Relaxed structures from a DFT study of an adlayer of Cp on Al/Sc-terminated Al3Sc(111)

They can include metastable forms and reference structures, such as a clean host or a free molecule. Learned potentials proposed many of the starting structures, and made any amorphous part.

A slab (Al84C5H5Sc28), relaxed in rev-vdW-DF2 with the first 56 atoms held:
122
Lattice="15.3199 0 0 -7.66 13.2674 0 0 0 25" pbc="T T F"
Sc 0 0 6
Al 7.66 0 6
Al 2.736 0.948 6
Al 10.396 0.948 6
Sc 5.471 1.895 6
Al 13.131 1.895 6
Al 0.547 2.843 6
Al 8.207 2.843 6
Al 3.283 3.791 6
Sc 10.943 3.791 6
Al -1.641 4.738 6
Al 6.019 4.738 6
Sc 1.094 5.686 6
Al 8.754 5.686 6
Al -3.83 6.634 6
Al 3.83 6.634 6
Al -1.094 7.581 6
Sc 6.566 7.581 6
Al 1.641 8.529 6
Al 9.301 8.529 6
Sc -3.283 9.477 6
Al 4.377 9.477 6
Al -0.547 10.424 6
Al 7.113 10.424 6
Al -5.471 11.372 6
Sc 2.189 11.372 6
Al -2.736 12.32 6
Al 4.924 12.32 6
Al 6.019 0.316 8.364
Al 13.678 0.316 8.364
Al 1.094 1.264 8.364
Sc 8.754 1.264 8.364
Al 3.83 2.211 8.364
Al 11.49 2.211 8.364
Sc -1.094 3.159 8.364
Al 6.566 3.159 8.364
Al 1.641 4.107 8.364
Al 9.301 4.107 8.364
Sc 4.377 5.054 8.364
Al 12.037 5.054 8.364
Al -0.547 6.002 8.364
Al 7.113 6.002 8.364
Al 2.189 6.95 8.364
Sc 9.848 6.95 8.364
Al -2.736 7.897 8.364
Al 4.924 7.897 8.364
Sc 0 8.845 8.364
Al 7.66 8.845 8.364
Al -4.924 9.793 8.364
Al 2.736 9.793 8.364
Al -2.189 10.74 8.364
Sc 5.471 10.74 8.364
Al 0.547 11.688 8.364
Al 8.207 11.688 8.364
Sc -4.377 12.636 8.364
Al 3.283 12.636 8.364
Sc 12.039 0.635 10.731
Sc 2.188 2.529 10.726
Sc 7.663 4.428 10.726
Sc -2.187 6.322 10.731
Sc 3.285 8.214 10.731
Sc 8.756 10.112 10.729
Sc -1.092 12.003 10.721
Al 4.387 0.642 10.824
Al -0.559 1.609 10.776
Al 7.106 1.584 10.823
Al 9.839 2.505 10.762
Al 4.931 3.468 10.822
Al 12.622 3.474 10.778
Al -0.024 4.403 10.779
Al 2.766 5.375 10.759
Al 10.39 5.406 10.778
Al 5.451 6.308 10.759
Al 0.537 7.298 10.772
Al 8.245 7.267 10.779
Al -4.396 8.192 10.777
Al -1.605 9.154 10.779
Al 6.012 9.193 10.771
Al 1.077 10.083 10.778
Al -3.844 11.08 10.76
Al 3.867 11.051 10.776
Al 6.546 11.983 10.775
Al -5.989 12.941 10.761
Al 1.643 12.979 10.757
Sc 15.313 -0.001 13.059
Al 2.684 0.869 13.125
Al 8.304 2.819 13.123
Sc 10.958 3.797 13.061
Al 3.257 3.893 13.128
Al 5.985 4.833 13.124
Sc 1.088 5.702 13.057
Sc 6.569 7.598 13.057
Sc -3.285 9.471 13.062
Sc 2.201 11.371 13.062
Al -2.8 12.256 13.124
Al 0.1 13.26 13.122
Al 10.398 0.955 13.265
Al 13.152 1.919 13.27
Al 0.539 2.855 13.278
Al -1.631 4.724 13.269
Al 8.765 5.703 13.279
Al 3.835 6.633 13.264
Al 11.473 6.641 13.269
Al -1.079 7.607 13.267
Al 1.624 8.543 13.267
Al 9.307 8.51 13.267
Al 4.392 9.502 13.264
Al -0.543 10.415 13.274
Al 7.092 10.432 13.264
Al -5.469 11.382 13.267
Al 4.936 12.303 13.262
Sc 5.471 1.909 13.478
C 5.86 0.778 15.703
C 4.501 1.201 15.712
C 6.68 1.941 15.708
C 4.481 2.621 15.706
C 5.83 3.079 15.703
H 3.636 0.55 15.822
H 7.763 1.953 15.816
H 3.596 3.245 15.819
H 6.152 4.113 15.814
H -1.451 13.019 15.807

A slab (Al84C5H5Sc28), relaxed in rev-vdW-DF2 with the first 56 atoms held:
122
Lattice="15.3199 0 0 -7.66 13.2674 0 0 0 25" pbc="T T F"
Sc 0 0 6
Al 7.66 0 6
Al 2.736 0.948 6
Al 10.396 0.948 6
Sc 5.471 1.895 6
Al 13.131 1.895 6
Al 0.547 2.843 6
Al 8.207 2.843 6
Al 3.283 3.791 6
Sc 10.943 3.791 6
Al -1.641 4.738 6
Al 6.019 4.738 6
Sc 1.094 5.686 6
Al 8.754 5.686 6
Al -3.83 6.634 6
Al 3.83 6.634 6
Al -1.094 7.581 6
Sc 6.566 7.581 6
Al 1.641 8.529 6
Al 9.301 8.529 6
Sc -3.283 9.477 6
Al 4.377 9.477 6
Al -0.547 10.424 6
Al 7.113 10.424 6
Al -5.471 11.372 6
Sc 2.189 11.372 6
Al -2.736 12.32 6
Al 4.924 12.32 6
Al 6.019 0.316 8.364
Al 13.678 0.316 8.364
Al 1.094 1.264 8.364
Sc 8.754 1.264 8.364
Al 3.83 2.211 8.364
Al 11.49 2.211 8.364
Sc -1.094 3.159 8.364
Al 6.566 3.159 8.364
Al 1.641 4.107 8.364
Al 9.301 4.107 8.364
Sc 4.377 5.054 8.364
Al 12.037 5.054 8.364
Al -0.547 6.002 8.364
Al 7.113 6.002 8.364
Al 2.189 6.95 8.364
Sc 9.848 6.95 8.364
Al -2.736 7.897 8.364
Al 4.924 7.897 8.364
Sc 0 8.845 8.364
Al 7.66 8.845 8.364
Al -4.924 9.793 8.364
Al 2.736 9.793 8.364
Al -2.189 10.74 8.364
Sc 5.471 10.74 8.364
Al 0.547 11.688 8.364
Al 8.207 11.688 8.364
Sc -4.377 12.636 8.364
Al 3.283 12.636 8.364
Sc 12.039 0.631 10.721
Sc 2.191 2.53 10.731
Sc 7.659 4.425 10.725
Sc -2.185 6.323 10.726
Sc 3.285 8.217 10.731
Sc 8.757 10.109 10.731
Sc -1.092 12.007 10.729
Al 4.357 0.611 10.776
Al -0.545 1.606 10.757
Al 7.143 1.569 10.762
Al 9.858 2.537 10.824
Al 4.912 3.505 10.776
Al 12.578 3.479 10.823
Al -0.009 4.4 10.761
Al 2.773 5.369 10.778
Al 10.402 5.363 10.822
Al 5.447 6.298 10.779
Al 0.542 7.301 10.778
Al 8.238 7.27 10.759
Al -4.397 8.203 10.759
Al -1.603 9.162 10.779
Al 6.009 9.193 10.773
Al 1.076 10.087 10.777
Al 3.867 11.049 10.78
Al -3.837 11.088 10.771
Al 6.548 11.978 10.778
Al -5.981 12.946 10.776
Al 1.628 12.975 10.76
Al 10.331 0.885 13.124
Sc 5.466 1.895 13.059
Al 13.232 1.887 13.121
Al 8.157 2.766 13.127
Al -1.542 4.714 13.122
Sc 1.111 5.693 13.061
Al 8.728 5.786 13.129
Al -3.865 6.729 13.124
Sc 6.559 7.597 13.058
Sc -3.279 9.494 13.057
Sc 2.186 11.366 13.062
Sc -7.647 13.266 13.061
Al 7.663 0.01 13.267
Al 2.748 0.93 13.262
Al 0.55 2.85 13.265
Al 3.304 3.814 13.27
Al 6.011 4.75 13.277
Al 3.841 6.619 13.269
Al -1.083 7.598 13.28
Al 1.624 8.537 13.269
Al 9.307 8.528 13.264
Al 4.392 9.503 13.267
Al -0.541 10.405 13.267
Al 7.095 10.438 13.267
Al -5.456 11.397 13.264
Al -2.756 12.328 13.264
Al 4.929 12.31 13.274
Sc 10.947 3.804 13.479
C 11.379 2.684 15.701
C 10.009 3.07 15.717
C 12.167 3.869 15.703
C 9.951 4.489 15.711
C 11.287 4.984 15.703
H 11.756 1.667 15.804
H 9.163 2.396 15.827
H -2.07 3.909 15.809
H 9.05 5.088 15.826
H 11.582 6.026 15.815

A slab (Al84C10H10Sc28), relaxed in rev-vdW-DF2 with the first 56 atoms held:
132
Lattice="15.3199 0 0 -7.66 13.2674 0 0 0 25" pbc="T T F"
Sc 0 0 6
Al 7.66 0 6
Al 2.736 0.948 6
Al 10.396 0.948 6
Sc 5.471 1.895 6
Al 13.131 1.895 6
Al 0.547 2.843 6
Al 8.207 2.843 6
Al 3.283 3.791 6
Sc 10.943 3.791 6
Al -1.641 4.738 6
Al 6.019 4.738 6
Sc 1.094 5.686 6
Al 8.754 5.686 6
Al -3.83 6.634 6
Al 3.83 6.634 6
Al -1.094 7.581 6
Sc 6.566 7.581 6
Al 1.641 8.529 6
Al 9.301 8.529 6
Sc -3.283 9.477 6
Al 4.377 9.477 6
Al -0.547 10.424 6
Al 7.113 10.424 6
Al -5.471 11.372 6
Sc 2.189 11.372 6
Al -2.736 12.32 6
Al 4.924 12.32 6
Al 6.019 0.316 8.364
Al 13.678 0.316 8.364
Al 1.094 1.264 8.364
Sc 8.754 1.264 8.364
Al 3.83 2.211 8.364
Al 11.49 2.211 8.364
Sc -1.094 3.159 8.364
Al 6.566 3.159 8.364
Al 1.641 4.107 8.364
Al 9.301 4.107 8.364
Sc 4.377 5.054 8.364
Al 12.037 5.054 8.364
Al -0.547 6.002 8.364
Al 7.113 6.002 8.364
Al 2.189 6.95 8.364
Sc 9.848 6.95 8.364
Al -2.736 7.897 8.364
Al 4.924 7.897 8.364
Sc 0 8.845 8.364
Al 7.66 8.845 8.364
Al -4.924 9.793 8.364
Al 2.736 9.793 8.364
Al -2.189 10.74 8.364
Sc 5.471 10.74 8.364
Al 0.547 11.688 8.364
Al 8.207 11.688 8.364
Sc -4.377 12.636 8.364
Al 3.283 12.636 8.364
Sc 12.038 0.633 10.735
Sc 2.186 2.529 10.723
Sc 7.666 4.427 10.717
Sc -2.187 6.322 10.736
Sc 3.28 8.213 10.722
Sc 8.758 10.114 10.735
Sc -1.093 12.006 10.728
Al 4.386 0.64 10.826
Al -0.56 1.613 10.768
Al 7.105 1.585 10.829
Al 9.836 2.498 10.764
Al 4.925 3.457 10.802
Al 12.623 3.471 10.773
Al -0.024 4.403 10.777
Al 2.773 5.365 10.756
Al 10.399 5.405 10.759
Al 5.481 6.339 10.805
Al 0.534 7.295 10.773
Al 8.201 7.273 10.825
Al -4.389 8.189 10.757
Al -1.602 9.155 10.774
Al 6.025 9.155 10.82
Al 1.07 10.083 10.777
Al -3.84 11.082 10.754
Al 3.863 11.057 10.757
Al 6.544 11.995 10.753
Al -5.985 12.945 10.76
Al 1.641 12.979 10.752
Sc 15.311 0.012 13.047
Al 5.947 4.752 13.034
Sc -3.268 9.47 13.049
Al 2.678 0.874 13.133
Al 8.297 2.832 13.145
Sc 10.968 3.79 13.054
Al 3.257 3.867 13.139
Sc 1.086 5.695 13.057
Al 8.851 5.675 13.14
Al 3.783 6.583 13.134
Al 9.404 8.502 13.127
Al 4.347 9.57 13.128
Al 7.064 10.525 13.12
Sc 2.194 11.379 13.054
Al -2.805 12.248 13.123
Al 0.107 13.264 13.122
Al 10.399 0.957 13.277
Al 13.15 1.921 13.274
Al 0.537 2.852 13.287
Al -1.627 4.724 13.277
Al -3.829 6.636 13.279
Al -1.073 7.603 13.281
Al 1.629 8.543 13.286
Al -0.542 10.416 13.287
Al -5.47 11.375 13.289
Al 4.93 12.322 13.269
Sc 5.465 1.879 13.518
Sc 6.579 7.603 13.505
C 5.568 0.596 15.706
C 4.347 1.329 15.737
C 6.64 1.53 15.739
C 5.433 7.984 15.727
C 7.733 8.085 15.72
C 6.549 8.87 15.709
H 3.352 0.9 15.834
H 7.696 1.285 15.829
C 4.666 2.711 15.779
C 6.084 2.837 15.774
C 5.933 6.654 15.765
C 7.352 6.713 15.752
H 4.388 8.273 15.825
H 8.748 8.467 15.819
H 6.497 9.953 15.799
H -1.992 12.782 15.785
H 3.949 3.522 15.896
H 6.65 3.758 15.89
H 5.327 5.758 15.877
H 8.033 5.871 15.868

A slab (Al84C10H10Sc28), relaxed in rev-vdW-DF2 with the first 56 atoms held:
132
Lattice="15.3199 0 0 -7.66 13.2674 0 0 0 25" pbc="T T F"
Sc 0 0 6
Al 7.66 0 6
Al 2.736 0.948 6
Al 10.396 0.948 6
Sc 5.471 1.895 6
Al 13.131 1.895 6
Al 0.547 2.843 6
Al 8.207 2.843 6
Al 3.283 3.791 6
Sc 10.943 3.791 6
Al -1.641 4.738 6
Al 6.019 4.738 6
Sc 1.094 5.686 6
Al 8.754 5.686 6
Al -3.83 6.634 6
Al 3.83 6.634 6
Al -1.094 7.581 6
Sc 6.566 7.581 6
Al 1.641 8.529 6
Al 9.301 8.529 6
Sc -3.283 9.477 6
Al 4.377 9.477 6
Al -0.547 10.424 6
Al 7.113 10.424 6
Al -5.471 11.372 6
Sc 2.189 11.372 6
Al -2.736 12.32 6
Al 4.924 12.32 6
Al 6.019 0.316 8.364
Al 13.678 0.316 8.364
Al 1.094 1.264 8.364
Sc 8.754 1.264 8.364
Al 3.83 2.211 8.364
Al 11.49 2.211 8.364
Sc -1.094 3.159 8.364
Al 6.566 3.159 8.364
Al 1.641 4.107 8.364
Al 9.301 4.107 8.364
Sc 4.377 5.054 8.364
Al 12.037 5.054 8.364
Al -0.547 6.002 8.364
Al 7.113 6.002 8.364
Al 2.189 6.95 8.364
Sc 9.848 6.95 8.364
Al -2.736 7.897 8.364
Al 4.924 7.897 8.364
Sc 0 8.845 8.364
Al 7.66 8.845 8.364
Al -4.924 9.793 8.364
Al 2.736 9.793 8.364
Al -2.189 10.74 8.364
Sc 5.471 10.74 8.364
Al 0.547 11.688 8.364
Al 8.207 11.688 8.364
Sc -4.377 12.636 8.364
Al 3.283 12.636 8.364
Sc 12.043 0.637 10.717
Sc 2.192 2.532 10.735
Sc 7.658 4.422 10.724
Sc -2.183 6.325 10.731
Sc 3.285 8.216 10.731
Al 6.019 9.188 10.75
Sc 8.754 10.111 10.735
Sc -1.096 12.007 10.723
Al 4.352 0.611 10.776
Al -0.542 1.614 10.758
Al 7.151 1.574 10.756
Al 9.857 2.546 10.809
Al 4.912 3.504 10.774
Al 12.578 3.483 10.825
Al -0.013 4.397 10.758
Al 2.776 5.364 10.776
Al 10.404 5.364 10.82
Al 5.448 6.291 10.778
Al 0.538 7.289 10.751
Al 8.242 7.268 10.755
Al -4.399 8.204 10.754
Al -1.609 9.156 10.759
Al 1.102 10.116 10.825
Al -3.843 11.088 10.768
Al 3.822 11.062 10.827
Al 6.551 11.975 10.766
Al -5.98 12.949 10.773
Al 1.643 12.932 10.802
Al 10.326 0.95 13.043
Sc 1.106 5.676 13.05
Sc -3.292 9.488 13.05
Sc 0.025 0.001 13.054
Al 7.639 0.075 13.144
Sc 5.463 1.901 13.056
Al 13.233 1.89 13.138
Al 8.16 2.791 13.134
Al -1.543 4.715 13.124
Al 8.732 5.787 13.128
Al -3.87 6.732 13.119
Sc 6.574 7.588 13.05
Al 1.565 8.453 13.116
Al 4.49 9.475 13.121
Al -0.609 10.357 13.128
Al 5.007 12.315 13.149
Al 2.75 0.933 13.275
Al 0.551 2.844 13.277
Al 3.306 3.812 13.282
Al 6.01 4.75 13.291
Al 3.836 6.628 13.294
Al -1.09 7.587 13.282
Al 9.305 8.533 13.27
Al 7.112 10.435 13.281
Al -5.455 11.397 13.275
Al -2.749 12.327 13.284
Sc 10.947 3.808 13.506
Sc 2.188 11.337 13.513
C 12.065 3.376 15.743
C 9.776 3.604 15.748
C 11.761 4.766 15.702
C 10.345 4.904 15.717
C 1.887 10.04 15.688
C 3.206 10.567 15.714
C 0.976 11.134 15.733
C 10.841 2.66 15.765
H 13.06 2.948 15.845
H -2.838 5.578 15.783
H 9.801 5.842 15.805
H 1.621 8.987 15.77
H 4.124 9.989 15.807
H -0.106 11.06 15.834
C 3.113 11.986 15.773
C 1.734 12.333 15.794
H 8.981 0.064 15.92
H 10.738 1.586 15.887
H 8.716 3.378 15.858
H 3.953 12.667 15.896

A slab (Al84C10H10Sc28), relaxed in rev-vdW-DF2 with the first 56 atoms held:
132
Lattice="15.3199 0 0 -7.66 13.2674 0 0 0 25" pbc="T T F"
Sc 0 0 6
Al 7.66 0 6
Al 2.736 0.948 6
Al 10.396 0.948 6
Sc 5.471 1.895 6
Al 13.131 1.895 6
Al 0.547 2.843 6
Al 8.207 2.843 6
Al 3.283 3.791 6
Sc 10.943 3.791 6
Al -1.641 4.738 6
Al 6.019 4.738 6
Sc 1.094 5.686 6
Al 8.754 5.686 6
Al -3.83 6.634 6
Al 3.83 6.634 6
Al -1.094 7.581 6
Sc 6.566 7.581 6
Al 1.641 8.529 6
Al 9.301 8.529 6
Sc -3.283 9.477 6
Al 4.377 9.477 6
Al -0.547 10.424 6
Al 7.113 10.424 6
Al -5.471 11.372 6
Sc 2.189 11.372 6
Al -2.736 12.32 6
Al 4.924 12.32 6
Al 6.019 0.316 8.364
Al 13.678 0.316 8.364
Al 1.094 1.264 8.364
Sc 8.754 1.264 8.364
Al 3.83 2.211 8.364
Al 11.49 2.211 8.364
Sc -1.094 3.159 8.364
Al 6.566 3.159 8.364
Al 1.641 4.107 8.364
Al 9.301 4.107 8.364
Sc 4.377 5.054 8.364
Al 12.037 5.054 8.364
Al -0.547 6.002 8.364
Al 7.113 6.002 8.364
Al 2.189 6.95 8.364
Sc 9.848 6.95 8.364
Al -2.736 7.897 8.364
Al 4.924 7.897 8.364
Sc 0 8.845 8.364
Al 7.66 8.845 8.364
Al -4.924 9.793 8.364
Al 2.736 9.793 8.364
Al -2.189 10.74 8.364
Sc 5.471 10.74 8.364
Al 0.547 11.688 8.364
Al 8.207 11.688 8.364
Sc -4.377 12.636 8.364
Al 3.283 12.636 8.364
Sc 12.04 0.636 10.735
Sc 2.19 2.529 10.726
Sc 7.661 4.423 10.736
Sc -2.19 6.321 10.724
Sc 3.288 8.216 10.717
Sc 8.755 10.112 10.736
Sc -1.097 12.004 10.723
Al 4.353 0.606 10.777
Al -0.558 1.606 10.755
Al 7.145 1.582 10.756
Al 9.826 2.52 10.751
Al 4.922 3.504 10.753
Al 12.617 3.469 10.759
Al 0.008 4.431 10.825
Al 2.727 5.375 10.828
Al 10.382 5.405 10.768
Al 5.459 6.288 10.764
Al 0.549 7.249 10.804
Al 8.245 7.262 10.774
Al -4.402 8.194 10.776
Al -1.605 9.157 10.755
Al 6.02 9.196 10.761
Al 1.104 10.131 10.804
Al -3.844 11.086 10.773
Al 3.823 11.064 10.825
Al 6.554 11.98 10.757
Al -5.979 12.945 10.775
Al 1.647 12.946 10.82
Sc 10.934 3.806 13.046
Al 1.574 8.55 13.04
Al 7.627 0.097 13.126
Al 10.347 1.053 13.116
Sc 5.474 1.904 13.053
Al 0.478 2.772 13.121
Al 3.385 3.786 13.122
Al -1.699 4.662 13.13
Al 3.919 6.619 13.144
Sc 6.59 7.582 13.056
Al -1.122 7.659 13.139
Sc -3.292 9.487 13.056
Al 4.468 9.465 13.145
Al -0.592 10.371 13.134
Al 5.029 12.29 13.125
Sc -7.646 13.261 13.051
Al 2.742 0.938 13.285
Al 13.129 1.898 13.289
Al 8.212 2.845 13.271
Al 6.02 4.749 13.278
Al 8.772 5.712 13.275
Al 11.479 6.645 13.286
Al 9.315 8.516 13.277
Al 7.114 10.427 13.279
Al -5.45 11.394 13.28
Al -2.747 12.335 13.287
Sc 1.087 5.676 13.514
Sc 2.2 11.407 13.505
C 1.383 4.436 15.703
C 0.057 4.954 15.724
C 2.283 5.538 15.746
C 3.401 11.755 15.72
C 1.112 11.988 15.721
C 2.344 12.702 15.694
H 10.112 0.515 15.782
H 1.66 3.386 15.779
H -0.853 4.364 15.813
H 3.364 5.471 15.843
C 0.138 6.371 15.764
C 1.514 6.731 15.776
C 2.826 10.454 15.761
C 1.412 10.6 15.772
H 4.461 11.982 15.82
H 0.12 12.426 15.818
H -0.704 7.051 15.879
H 1.912 7.735 15.9
H 3.38 9.525 15.883
H 0.682 9.803 15.888

A slab (Al84C10H10Sc28), relaxed in rev-vdW-DF2 with the first 56 atoms held:
132
Lattice="15.3199 0 0 -7.66 13.2674 0 0 0 25" pbc="T T F"
Sc 0 0 6
Al 7.66 0 6
Al 2.736 0.948 6
Al 10.396 0.948 6
Sc 5.471 1.895 6
Al 13.131 1.895 6
Al 0.547 2.843 6
Al 8.207 2.843 6
Al 3.283 3.791 6
Sc 10.943 3.791 6
Al -1.641 4.738 6
Al 6.019 4.738 6
Sc 1.094 5.686 6
Al 8.754 5.686 6
Al -3.83 6.634 6
Al 3.83 6.634 6
Al -1.094 7.581 6
Sc 6.566 7.581 6
Al 1.641 8.529 6
Al 9.301 8.529 6
Sc -3.283 9.477 6
Al 4.377 9.477 6
Al -0.547 10.424 6
Al 7.113 10.424 6
Al -5.471 11.372 6
Sc 2.189 11.372 6
Al -2.736 12.32 6
Al 4.924 12.32 6
Al 6.019 0.316 8.364
Al 13.678 0.316 8.364
Al 1.094 1.264 8.364
Sc 8.754 1.264 8.364
Al 3.83 2.211 8.364
Al 11.49 2.211 8.364
Sc -1.094 3.159 8.364
Al 6.566 3.159 8.364
Al 1.641 4.107 8.364
Al 9.301 4.107 8.364
Sc 4.377 5.054 8.364
Al 12.037 5.054 8.364
Al -0.547 6.002 8.364
Al 7.113 6.002 8.364
Al 2.189 6.95 8.364
Sc 9.848 6.95 8.364
Al -2.736 7.897 8.364
Al 4.924 7.897 8.364
Sc 0 8.845 8.364
Al 7.66 8.845 8.364
Al -4.924 9.793 8.364
Al 2.736 9.793 8.364
Al -2.189 10.74 8.364
Sc 5.471 10.74 8.364
Al 0.547 11.688 8.364
Al 8.207 11.688 8.364
Sc -4.377 12.636 8.364
Al 3.283 12.636 8.364
Sc 12.043 0.638 10.72
Sc 2.191 2.531 10.734
Sc 7.661 4.424 10.733
Al 10.402 5.393 10.745
Sc -2.187 6.322 10.737
Sc 3.279 8.213 10.719
Sc 8.757 10.114 10.724
Sc -1.096 12.008 10.73
Al 4.35 0.609 10.776
Al -0.549 1.614 10.773
Al 7.145 1.582 10.758
Al 9.828 2.509 10.759
Al 4.908 3.5 10.754
Al 12.629 3.474 10.771
Al -0.02 4.4 10.773
Al 2.771 5.357 10.767
Al 5.479 6.328 10.828
Al 0.528 7.289 10.758
Al 8.203 7.269 10.822
Al -4.389 8.191 10.756
Al 6.035 9.146 10.798
Al -1.609 9.153 10.758
Al 1.101 10.121 10.827
Al -3.841 11.092 10.773
Al 3.819 11.069 10.807
Al 6.545 11.982 10.758
Al 1.647 12.945 10.823
Al -5.981 12.953 10.778
Sc 10.963 3.794 13.048
Sc -3.277 9.478 13.049
Al 4.44 9.53 13.043
Sc 0.012 0.011 13.06
Al 7.636 0.11 13.126
Al 10.365 1.039 13.128
Sc 5.458 1.896 13.053
Al 5.933 4.672 13.121
Sc 1.082 5.672 13.054
Al 8.875 5.679 13.11
Al 1.573 8.466 13.138
Al 9.4 8.515 13.12
Al -0.604 10.352 13.128
Al 7.089 10.498 13.139
Al 4.999 12.317 13.136
Al 3.774 6.577 13.156
Al 2.74 0.928 13.282
Al 13.147 1.911 13.279
Al 0.529 2.846 13.277
Al 8.208 2.855 13.287
Al 3.282 3.8 13.278
Al -1.631 4.717 13.274
Al -3.83 6.638 13.278
Al -1.087 7.589 13.282
Al -5.456 11.385 13.288
Al -2.75 12.325 13.288
Sc 6.6 7.561 13.509
Sc 2.174 11.381 13.511
C 6.178 6.387 15.724
C 7.576 6.636 15.675
C 7.772 8.047 15.711
C 1.802 10.234 15.749
C 0.913 11.345 15.712
C 3.067 12.157 15.745
C 1.696 12.532 15.721
H 8.972 0.28 15.805
H 5.706 5.411 15.82
H 8.359 5.882 15.752
C 5.509 7.64 15.783
H 8.729 8.557 15.806
C 6.496 8.664 15.785
C 3.129 10.736 15.771
H -0.172 11.3 15.799
H 3.91 12.838 15.848
H 4.437 7.776 15.915
H 1.508 9.192 15.858
H 6.32 9.73 15.911
H 4.033 10.145 15.89

A slab (Al84C15H15Sc28), relaxed in rev-vdW-DF2 with the first 56 atoms held:
142
Lattice="15.3199 0 0 -7.66 13.2674 0 0 0 25" pbc="T T F"
Sc 0 0 6
Al 7.66 0 6
Al 2.736 0.948 6
Al 10.396 0.948 6
Sc 5.471 1.895 6
Al 13.131 1.895 6
Al 0.547 2.843 6
Al 8.207 2.843 6
Al 3.283 3.791 6
Sc 10.943 3.791 6
Al -1.641 4.738 6
Al 6.019 4.738 6
Sc 1.094 5.686 6
Al 8.754 5.686 6
Al -3.83 6.634 6
Al 3.83 6.634 6
Al -1.094 7.581 6
Sc 6.566 7.581 6
Al 1.641 8.529 6
Al 9.301 8.529 6
Sc -3.283 9.477 6
Al 4.377 9.477 6
Al -0.547 10.424 6
Al 7.113 10.424 6
Al -5.471 11.372 6
Sc 2.189 11.372 6
Al -2.736 12.32 6
Al 4.924 12.32 6
Al 6.019 0.316 8.364
Al 13.678 0.316 8.364
Al 1.094 1.264 8.364
Sc 8.754 1.264 8.364
Al 3.83 2.211 8.364
Al 11.49 2.211 8.364
Sc -1.094 3.159 8.364
Al 6.566 3.159 8.364
Al 1.641 4.107 8.364
Al 9.301 4.107 8.364
Sc 4.377 5.054 8.364
Al 12.037 5.054 8.364
Al -0.547 6.002 8.364
Al 7.113 6.002 8.364
Al 2.189 6.95 8.364
Sc 9.848 6.95 8.364
Al -2.736 7.897 8.364
Al 4.924 7.897 8.364
Sc 0 8.845 8.364
Al 7.66 8.845 8.364
Al -4.924 9.793 8.364
Al 2.736 9.793 8.364
Al -2.189 10.74 8.364
Sc 5.471 10.74 8.364
Al 0.547 11.688 8.364
Al 8.207 11.688 8.364
Sc -4.377 12.636 8.364
Al 3.283 12.636 8.364
Sc 12.038 0.635 10.706
Sc 2.194 2.534 10.727
Sc 7.658 4.426 10.726
Sc -2.182 6.324 10.73
Sc 3.285 8.215 10.725
Sc 8.755 10.106 10.731
Al -3.833 11.084 10.745
Sc -1.097 12.008 10.732
Al 4.363 0.612 10.757
Al -0.53 1.568 10.808
Al 7.155 1.577 10.755
Al 9.857 2.551 10.81
Al 4.914 3.513 10.771
Al 12.575 3.489 10.81
Al -0.021 4.398 10.755
Al 2.776 5.368 10.775
Al 10.401 5.365 10.822
Al 5.446 6.294 10.775
Al 0.539 7.294 10.755
Al 8.24 7.265 10.756
Al -4.397 8.196 10.751
Al -1.605 9.155 10.753
Al 6.007 9.197 10.75
Al 1.102 10.118 10.825
Al 3.816 11.056 10.811
Al 6.584 12.012 10.81
Al 1.641 12.936 10.808
Al -6.021 12.957 10.825
Sc 5.476 1.911 13.05
Sc -3.278 9.48 13.037
Al 7.638 0.085 13.142
Al 2.842 0.936 13.124
Al 10.335 0.969 13.053
Al 13.181 1.944 13.06
Al 8.164 2.796 13.138
Al 0.527 2.917 13.138
Al -1.558 4.726 13.136
Sc 1.106 5.686 13.051
Al 8.721 5.789 13.13
Al -3.875 6.736 13.124
Sc 6.559 7.583 13.05
Al 1.577 8.46 13.13
Al 4.454 9.47 13.133
Al -0.601 10.343 13.13
Al 7.057 10.371 13.135
Al -5.355 11.369 13.12
Al 4.953 12.269 13.057
Al 3.302 3.808 13.295
Al 6.005 4.756 13.296
Al 3.83 6.624 13.297
Al -1.093 7.583 13.293
Al 9.302 8.541 13.293
Al -2.726 12.326 13.297
Sc 10.942 3.831 13.546
Sc 2.166 11.361 13.545
Sc -7.617 13.258 13.548
C 1.103 0.724 15.732
C 9.763 4.294 15.741
C 10.912 5.135 15.733
C 2.278 10.099 15.742
C 1.025 10.775 15.745
C -6.481 12.569 15.724
C -0.269 1.088 15.809
H 1.946 1.409 15.804
C 10.209 2.946 15.804
C 11.628 2.952 15.818
C 12.064 4.306 15.777
H 8.729 4.628 15.816
H 10.904 6.221 15.804
H 2.424 9.023 15.819
H 0.049 10.302 15.827
C 3.305 11.08 15.791
H -5.567 11.983 15.791
C 7.515 12.059 15.784
C 1.28 12.171 15.786
C 2.689 12.36 15.809
C 6.62 13.163 15.832
H 10.86 0.046 15.926
H -0.645 2.103 15.917
H 9.565 2.076 15.909
H 12.27 2.083 15.943
H -2.229 4.652 15.874
H 4.369 10.876 15.888
H 7.244 11.009 15.881
H 0.526 12.95 15.888
H 5.543 13.1 15.966
